Relaxed structures: MnSi on AlSb(001)

The contact is strained to fit the semiconductor's face, in one or more orientations, and the learned potential PET-MAD chose the terminations. DFT then relaxed each cell, with the semiconductor's middle held.

A periodic cell with two interfaces (Al17Mn27Sb14Si24), relaxed in r2SCAN:
82
Lattice="4.3701 4.3701 0 -4.3701 4.3701 0 0.9659 -2.0075 36.786" pbc="T T T"
Al -2.185 2.185 0.772
Al 2.185 2.185 0.772
Sb -2.185 4.37 2.318
Sb 2.185 4.37 2.318
Al 0 0 3.863
Al 0 4.37 3.863
Sb 0 2.185 5.408
Sb 0 6.555 5.408
Al -2.225 2.132 7.019
Al 2.145 2.132 7.019
Sb -1.067 4.336 8.19
Sb 3.303 4.336 8.189
Al 0.847 1.272 9.547
Al 0.846 5.644 9.549
Mn -1.352 2.258 9.667
Mn 3.017 2.259 9.666
Si 0.253 3.389 11.048
Mn -1.959 4.396 10.983
Mn 2.412 4.396 10.983
Si 0.253 7.758 11.047
Si -2.003 2.131 11.984
Si 2.369 2.131 11.984
Mn 0.141 1.165 12.058
Mn 0.141 5.537 12.058
Mn -3.339 3.36 13.367
Mn 1.03 3.361 13.367
Si -1.203 4.302 13.428
Si 3.167 4.301 13.429
Si 0.976 1.241 14.329
Si 0.975 5.611 14.329
Mn -1.154 2.181 14.407
Mn 3.216 2.181 14.407
Mn -2.043 4.371 15.694
Mn 2.325 4.371 15.693
Si 0.198 3.43 15.764
Si 4.567 3.429 15.762
Mn 0.143 1.186 16.74
Si -1.989 2.123 16.677
Si 2.383 2.124 16.678
Mn 0.144 5.553 16.742
Mn -3.332 3.367 18.035
Mn 1.04 3.367 18.042
Si -1.199 4.304 18.1
Si 3.169 4.306 18.099
Si 0.983 1.241 19.007
Si 0.99 5.613 19.001
Mn -1.143 2.186 19.073
Mn 3.226 2.18 19.089
Si 0.204 3.426 20.448
Si 4.574 3.446 20.428
Mn -2.027 4.395 20.382
Mn 2.334 4.377 20.382
Si -1.957 2.131 21.336
Mn 0.145 1.195 21.389
Si 2.382 2.149 21.368
Mn 0.134 5.555 21.395
Mn -3.286 3.361 22.621
Mn 1.018 3.354 22.813
Si 3.24 4.294 22.791
Si -1.228 4.351 22.831
Si 1.114 1.115 23.551
Si 1.064 5.671 23.589
Mn -1.118 2.234 23.934
Mn 3.264 2.231 23.921
Al 0.921 -0.797 25.15
Al -0.284 4.242 25.214
Al 2.387 4.196 25.204
Mn 1.001 2.068 25.633
Sb 3.281 1.796 26.827
Sb -1.369 1.876 26.77
Al 0.95 2.446 28.207
Al 0.96 6.863 28.375
Sb 0.963 0.306 29.843
Sb 0.968 4.6 29.817
Al -1.219 4.548 31.378
Al 3.151 4.548 31.378
Sb -1.219 2.363 32.923
Sb 3.151 2.363 32.923
Al 0.966 2.363 34.468
Al 0.966 6.733 34.468
Sb 0.966 0.178 36.014
Sb 0.966 4.548 36.014
